Relaxed surfaces of TiGd7SiV7O32 (Fmm2)

Miller indices refer to the conventional cell with roughly a = 14.2 Å, b = 14.2 Å, c = 12.5 Å. A slab's termination, or an adsorbate's site, needn't be the most stable one. Unless it was free, the lattice is the bulk crystal's, which may come from another functional.

A (100) slab (14 Gd, 64 O, 2 Si, 2 Ti and 14 V atoms, net moment 14 μB), relaxed in r2SCAN with the first 40 atoms held:
96
Lattice="9.5235 0 0 -1.0378 9.4668 0 0 0 28.9512" pbc="T T F"
Gd 0.032 0.036 12.892
O 2.321 0.702 12.892
O 7.425 1.233 12.892
V 5.733 1.331 12.892
Si 2.055 2.293 12.892
O 0.445 2.384 12.892
O 5.4 3.051 12.892
Gd 8.001 3.599 12.892
Ti 3.909 4.361 12.892
O 6.808 5.536 12.892
O 2.445 5.701 12.892
V 0.699 5.844 12.892
V 6.429 7.172 12.892
O 4.761 7.371 12.892
O 0.416 7.515 12.892
Gd 2.705 8.346 12.892
O 2.826 3.153 14.075
O 5.033 0.502 14.196
O -0.049 5.058 14.196
O 7.187 8.017 14.198
O 4.495 5.015 14.754
O 7.615 3.15 15.121
O 2.302 7.913 15.121
O 0.322 0.359 15.368
V 5.238 5.844 16.123
O 6.94 5.802 16.238
O 5.011 7.531 16.238
V 6.866 2.347 16.424
O 5.162 2.406 16.396
Gd 3.121 3.482 16.377
Gd 8.985 4.711 16.424
O 1.829 5.394 16.396
V 1.585 7.08 16.424
Gd 3.704 9.445 16.424
O 7.109 0.66 16.451
O -0.118 7.139 16.451
Gd 7.364 8.216 16.47
O 2.697 1.069 16.609
O 0.768 2.797 16.609
V 0.995 1.11 16.724
O 0.293 0.327 8.008
O 7.617 3.275 8.04
O 2.426 7.928 8.04
O 4.571 5.099 8.461
O 7.066 0.642 9.096
O -0.132 7.094 9.096
V 1.043 1.163 9.216
O 2.781 1.158 9.19
O 5.159 2.408 9.228
V 6.889 2.376 9.23
O 0.848 2.891 9.19
O 1.831 5.391 9.228
V 1.611 7.107 9.23
Gd 8.984 4.702 9.373
Gd 7.448 8.309 9.411
Gd 3.695 9.443 9.373
Gd 3.168 3.534 9.522
O 6.984 5.855 9.55
O 5.059 7.581 9.55
V 5.274 5.884 9.723
O 0.344 0.383 10.585
O 7.616 3.116 10.615
O 2.267 7.91 10.615
O 4.497 5.017 11.107
O 5.035 0.501 11.575
O -0.05 5.06 11.575
O 7.192 8.024 11.591
O 2.824 3.151 11.709
O 4.552 5.079 17.473
O 7.583 3.182 17.735
O 2.337 7.885 17.735
O 0.199 0.222 18.019
O 5.226 0.337 18.678
O 2.891 3.225 18.661
O -0.234 5.232 18.678
O 6.944 7.747 18.691
Gd 4.219 4.706 19.839
Ti 7.99 8.914 19.774
Gd 8.048 3.636 19.948
Gd 2.738 8.397 19.948
O 7.813 0.949 20.004
V 6.023 1.08 20.026
O 6.516 5.382 20.036
V 0.417 6.105 20.026
Si 6.243 6.965 20.016
O 4.64 7.063 20.036
O 0.091 7.87 20.004
V 2.205 2.46 20.102
O 5.801 2.781 20.118
O 2.132 6.069 20.118
O 2.587 0.807 20.182
O 0.52 2.66 20.182
O 7.095 7.915 21.046
O 3.039 3.39 21.23
O 5.3 0.266 21.254
O -0.314 5.298 21.254

A (110) slab (21 Gd, 96 O, 3 Si, 3 Ti and 21 V atoms, net moment 21 μB), relaxed in r2SCAN with the first 86 atoms held:
144
Lattice="10.0093 0 0 0 12.7133 0 0 0 32.0539" pbc="T T F"
O 9.088 4.41 11.948
O 4.07 7.429 11.93
O 0.892 8.429 11.911
O 5.95 11.594 11.926
O 4.101 1.072 11.961
O 0.974 2.31 11.992
O 5.912 5.237 11.964
O 8.695 0.378 12.342
O 1.406 12.233 12.423
O 6.73 2.596 12.479
O 3.338 10.09 12.506
O 3.527 3.733 12.695
O 1.69 5.874 12.706
O 6.468 8.953 12.742
O 8.262 6.839 12.777
V 7.729 1.491 13.312
V 2.395 11.175 13.408
Gd 2.519 1.664 13.532
Gd 2.505 8.02 13.518
Gd 7.55 11.033 13.492
Gd 7.484 4.677 13.558
V 2.629 4.818 13.641
V 7.305 7.848 13.738
O 6.772 0.483 14.272
O 8.565 2.596 14.307
O 3.334 12.23 14.343
O 1.497 10.09 14.355
O 1.686 3.733 14.543
O 3.618 5.877 14.626
O 8.303 8.953 14.57
O 6.338 6.735 14.708
O 0.955 1.072 15.12
O 4.132 2.072 15.138
O 9.083 5.237 15.124
O 0.923 7.429 15.088
O 4.051 8.666 15.057
O 5.946 10.767 15.102
O 9.122 11.594 15.085
O 5.859 4.234 15.189
Gd 5.024 0.048 16.027
Gd 0.02 3.148 16.027
Si 5.024 3.079 16.027
Ti 5.024 5.857 16.027
V 0.02 6.33 16.027
Gd 0.02 9.505 16.027
V 5.024 9.631 16.027
V 0.02 12.687 16.027
O 9.094 1.072 16.934
O 5.917 2.072 16.916
O 4.189 4.234 16.865
O 0.965 5.237 16.93
O 9.126 7.429 16.965
O 5.998 8.666 16.997
O 4.103 10.767 16.952
O 0.927 11.594 16.969
O 3.71 6.735 17.346
O 6.431 5.877 17.428
O 8.363 3.733 17.511
O 1.745 8.953 17.484
O 1.484 2.596 17.747
O 8.552 10.09 17.699
O 6.715 12.23 17.711
O 3.277 0.483 17.782
V 2.744 7.848 18.316
V 7.42 4.818 18.413
Gd 7.529 1.664 18.522
Gd 2.565 4.677 18.496
Gd 7.544 8.02 18.536
Gd 2.499 11.033 18.562
V 7.654 11.175 18.646
V 2.32 1.491 18.742
O 8.358 5.874 19.348
O 1.787 6.839 19.277
O 3.58 8.953 19.312
O 6.522 3.733 19.359
O 6.711 10.09 19.548
O 3.319 2.596 19.574
O 8.643 12.233 19.631
O 1.353 0.378 19.712
O 5.948 1.072 20.093
O 9.075 2.31 20.062
O 0.961 4.41 20.106
O 4.137 5.237 20.089
O 5.979 7.429 20.124
O 9.156 8.429 20.143
O 4.098 11.594 20.128
O 6.805 12.279 7.518
O 8.405 10.051 7.645
O 2.974 0.371 7.702
O 1.463 2.629 7.787
V 7.61 11.345 8.512
V 2.194 1.329 8.689
Gd 2.443 4.291 8.693
Gd 7.59 8.402 8.697
O 6.57 10.107 9.41
O 3.298 2.543 9.543
O 8.62 12.199 9.648
O 1.129 0.486 9.808
O 0.857 4.713 10.047
O 4.143 5.253 9.966
O 5.951 7.396 10.019
O 5.834 1.122 10.06
O 9.05 2.469 10.056
O 9.207 8.255 10.106
O 4.127 11.542 10.109
O 0.779 10.552 10.196
Ti 0.025 12.163 10.854
V 0.032 3.296 10.989
V 5.012 6.33 11.002
Si 9.982 9.432 11.034
V 5.004 12.686 10.961
Gd 5.006 2.98 11.053
Gd 5.03 9.676 11.071
Gd 9.989 6.403 11.37
O 9.005 10.392 11.876
O 1.044 10.392 20.178
Gd 0.059 6.403 20.684
Gd 5.043 2.98 21.001
Si 0.067 9.432 21.02
Gd 5.018 9.676 20.983
V 0.008 3.296 21.065
V 5.037 6.33 21.052
V 5.045 12.686 21.093
Ti 0.015 12.163 21.2
O 0.842 8.255 21.948
O 9.27 10.552 21.858
O 5.922 11.542 21.945
O 4.215 1.122 21.994
O 0.999 2.469 21.998
O 9.192 4.713 22.007
O 4.098 7.396 22.035
O 5.906 5.253 22.088
O 8.919 0.486 22.246
O 1.429 12.199 22.406
O 6.751 2.543 22.51
O 3.479 10.107 22.644
V 7.854 1.329 23.365
Gd 7.606 4.291 23.36
Gd 2.459 8.402 23.357
V 2.438 11.345 23.542
O 8.586 2.629 24.266
O 7.074 0.371 24.352
O 1.644 10.051 24.409
O 3.244 12.279 24.536

A (010) slab (14 Gd, 64 O, 2 Si, 2 Ti and 14 V atoms, net moment 14 μB), relaxed in r2SCAN with the first 40 atoms held:
96
Lattice="9.5027 0 0 -0.9985 9.4501 0 0 0 28.9529" pbc="T T F"
O 2.273 0.573 12.797
O 7.339 1.298 12.797
V 5.657 1.455 12.797
O 0.331 2.32 12.797
V 2.062 2.291 12.797
O 5.383 3.198 12.797
Gd 7.967 3.643 12.797
Ti 4.586 5.097 12.797
O 6.551 5.511 12.797
O 2.615 5.689 12.797
V 0.853 5.778 12.797
O 4.793 7.094 12.797
Si 6.445 7.161 12.797
O 0.52 7.435 12.797
Gd 2.785 8.305 12.797
Gd 8.472 9.414 12.797
O 5.003 0.557 14.092
O 0.028 5.034 14.092
O 7.118 7.91 14.056
O 2.707 3.008 14.171
O 4.573 5.082 14.782
O 7.606 3.213 15.035
O 2.396 7.902 15.035
O 0.323 0.359 15.183
O 6.977 5.802 16.209
V 5.281 5.869 16.178
O 5.037 7.548 16.209
Gd 4.771 0.022 16.343
O 7.128 0.694 16.32
V 6.895 2.382 16.343
Gd -0.479 4.747 16.343
V 1.644 7.107 16.343
O -0.059 7.162 16.32
Gd 7.391 8.214 16.333
O 5.192 2.437 16.365
Gd 3.139 3.489 16.353
O 1.878 5.419 16.365
V 1.029 1.144 16.508
O 2.724 1.077 16.476
O 0.785 2.823 16.476
O 0.287 0.319 7.941
O 7.648 3.261 7.947
O 2.439 7.949 7.947
O 4.584 5.094 8.197
O 7.084 0.679 9.079
O 2.778 1.148 9.057
V 1.044 1.16 9.137
O 5.168 2.424 9.1
O 0.85 2.884 9.057
O 1.868 5.394 9.1
O -0.069 7.117 9.079
V 6.9 2.407 9.151
V 1.669 7.115 9.151
Gd 4.738 0.015 9.277
Gd -0.483 4.713 9.277
O 7.031 5.877 9.285
O 5.106 7.61 9.285
Gd 3.18 3.534 9.37
V 5.319 5.91 9.414
Gd 7.468 8.298 9.357
O 0.342 0.38 10.522
O 7.602 3.195 10.53
O 2.379 7.896 10.53
O 4.594 5.105 10.84
O 5 0.555 11.495
O 2.74 3.044 11.451
O 0.027 5.031 11.495
O 7.121 7.913 11.541
O 4.56 5.067 17.49
O 7.658 3.167 17.658
O 2.344 7.948 17.658
O 0.271 0.302 17.859
O 6.931 7.702 18.497
O 5.286 0.287 18.61
O 2.801 3.112 18.567
O -0.27 5.287 18.61
Ti 0.289 0.321 19.698
Gd 4.152 4.614 19.828
O 2.261 0.756 19.922
O 0.514 2.328 19.922
Si 2.18 2.422 19.921
Gd 8.036 3.623 19.872
V 6.274 6.972 19.911
Gd 2.758 8.372 19.872
O 7.955 0.866 20.012
V 6.135 0.96 19.965
O 5.87 2.643 20.023
O 6.452 5.208 19.966
O 2.011 6.115 20.023
V 0.31 6.202 19.965
O 4.501 6.964 19.966
O 0.025 8.002 20.012
O 2.918 3.242 21.064
O 5.278 0.219 21.162
O -0.337 5.272 21.162
O 6.903 7.671 21.212

A (120) slab (28 Gd, 128 O, 4 Si, 4 Ti and 28 V atoms, net moment 28 μB), relaxed in r2SCAN with the first 104 atoms held:
192
Lattice="12.7133 0 0 -6.3566 15.8073 0 0 0 30.6793" pbc="T T F"
V 1.539 1.517 11.94
Gd 4.693 1.586 12.078
Gd 11.05 1.595 12.096
V -3.275 9.494 12.087
Ti 0.5 9.494 12.087
Si 3.278 9.494 12.087
Gd 6.309 9.494 12.087
V 7.895 1.665 12.235
O 10.117 5.923 12.431
O 1.12 13.63 12.516
O -5.237 13.679 12.491
O 2.623 0.365 12.553
O 3.761 5.591 12.598
O 2.123 8.437 12.618
O 8.303 8.327 12.673
O 8.98 0.485 12.792
O -0.378 7.83 12.923
O 0.483 2.111 13.124
O -1.072 15.396 13.068
O 5.284 15.416 13.107
O 5.874 7.281 13.198
O 4.284 10.059 13.213
O -2.31 10.111 13.316
O 6.837 2.291 13.482
V -1.491 6.607 13.537
Gd 8.037 6.296 13.693
Gd 1.68 6.38 13.651
Gd -3.148 14.242 13.672
V 0.026 14.242 13.672
Gd 3.208 14.242 13.672
V 6.383 14.242 13.672
V 4.866 6.069 13.807
O 0.48 10.385 13.861
O 4.047 2.565 14.028
O 10.641 2.616 14.131
O -0.483 5.395 14.145
O 6.84 10.565 14.219
O 5.284 13.068 14.236
O -1.072 13.087 14.276
O 5.978 4.846 14.421
O 2.623 12.191 14.552
O 8.479 4.239 14.725
O 1.946 4.349 14.67
O -2.596 7.085 14.746
O -3.733 12.311 14.79
O 1.12 14.853 14.828
O 3.761 6.753 14.912
O -5.237 14.804 14.853
V 1.539 11.011 15.109
Gd 4.693 11.081 15.247
Gd -0.048 3.181 15.256
V 3.082 3.181 15.256
Ti 6.856 3.181 15.256
Si 9.634 3.181 15.256
Gd -1.664 11.09 15.265
V 7.895 11.159 15.404
O -2.596 15.417 15.6
O 7.476 7.318 15.684
O 1.12 7.367 15.66
O 2.623 9.86 15.722
O 1.946 2.014 15.842
O 8.479 2.124 15.787
O 3.761 15.086 15.767
O -3.733 9.979 15.961
O 5.978 1.517 16.092
O 5.284 9.083 16.237
O -1.072 9.103 16.276
O 0.483 11.606 16.293
O 12.231 0.968 16.367
O 10.641 3.746 16.382
O 4.047 3.798 16.485
V 4.866 0.294 16.706
O 6.837 11.785 16.651
Gd 8.037 0.067 16.82
Gd -3.148 7.929 16.841
V 0.026 7.929 16.841
Gd 3.208 7.929 16.841
V 6.383 7.929 16.841
Gd -4.677 15.791 16.862
O 6.837 4.072 17.03
V 4.866 15.564 16.976
O 4.047 12.059 17.197
O -2.072 12.111 17.3
O -0.483 14.889 17.314
O 0.483 4.252 17.388
O -1.072 6.755 17.405
O 5.284 6.775 17.445
O 5.978 14.34 17.59
O 8.98 5.878 17.721
O 1.946 13.843 17.839
O 3.761 0.772 17.915
O -4.234 13.733 17.894
O 2.623 5.998 17.959
O 1.12 8.491 18.022
O 7.476 8.54 17.997
O 10.117 0.44 18.081
V 7.895 4.698 18.278
Gd -1.664 4.768 18.416
Gd 4.693 4.777 18.434
Si -3.079 12.676 18.425
Gd -0.048 12.676 18.425
V 3.082 12.676 18.425
Ti 6.856 12.676 18.425
V 1.539 4.846 18.573
O -1.889 15.31 7.897
O 8.511 0.888 8.042
O 11.501 0.004 8.367
O 1.902 0.743 8.383
V 9.665 0.062 8.881
Si -3.093 15.702 8.899
Ti -5.899 15.632 9.141
Gd -0.066 15.612 9.092
O 1.259 4.344 9.308
O 7.62 4.309 9.326
O 3.794 12.105 9.341
O 2.266 14.515 9.337
O -2.516 11.837 9.455
O -4.098 14.508 9.469
O -1.167 5.779 9.75
O 5.185 5.775 9.774
O 6.142 13.845 9.784
O -0.309 13.464 9.945
O 4.201 0.554 10.093
O 9.924 0.889 10.29
V 0.039 4.791 10.381
V 6.394 4.773 10.396
V 4.898 12.735 10.399
Gd 3.223 4.771 10.544
Gd 9.572 4.764 10.549
Gd 1.827 12.636 10.543
V -1.443 12.281 10.592
Gd -4.617 12.624 10.555
O 0.387 0.815 10.762
O 6.839 1.033 11.04
O -1.069 3.543 10.979
O 5.282 3.536 10.983
O -2.259 8.835 10.996
O 4.335 8.929 11.033
O 5.927 11.533 10.989
O -0.32 10.956 11.132
O 8.265 10.572 11.34
O 2.592 2.716 11.382
O 2.084 10.496 11.489
O 1.134 5.51 11.573
O 7.47 5.453 11.603
O 3.791 13.301 11.621
O 8.937 2.907 11.737
O -2.506 12.992 11.739
O 1.067 1.024 18.883
O 7.432 1.051 18.859
O 3.76 8.976 18.862
O -4.204 11.595 18.942
O 9.025 3.624 19.025
O -2.634 8.743 18.962
O 1.963 11.485 18.973
O 5.961 11.092 19.217
O 2.717 3.742 19.275
O 6.809 5.306 19.365
O -0.494 10.68 19.529
O -2.088 13.295 19.531
O 5.236 2.845 19.555
O 11.538 2.817 19.592
O 0.404 5.439 19.629
O 4.077 13.31 19.628
Gd 1.627 9.558 19.95
Gd 8.07 9.651 19.894
V 4.85 9.844 19.925
Gd 9.469 1.545 20.008
Gd 3.104 1.599 19.982
V -0.022 1.622 20.104
V 6.35 1.641 20.085
V -1.53 9.438 20.16
O 6.901 13.51 20.16
O 0.463 13.596 20.506
O 6.033 8.881 20.642
O 5.168 0.509 20.713
O 11.544 0.47 20.745
O -0.296 8.483 20.806
O 3.692 10.323 21.026
O -3.757 15.435 21.128
O 1.089 2.174 21.188
O 7.463 2.196 21.17
O -2.747 9.965 21.206
O 2.601 15.495 21.244
V -4.815 14.103 21.529
Gd -1.647 14.244 21.478
Gd 4.612 14.225 21.514
V 1.491 14.222 21.776
O -3.641 13.061 22.095
O 2.689 13.191 22.361
O 6.651 14.39 22.623
O 0.248 14.61 22.844
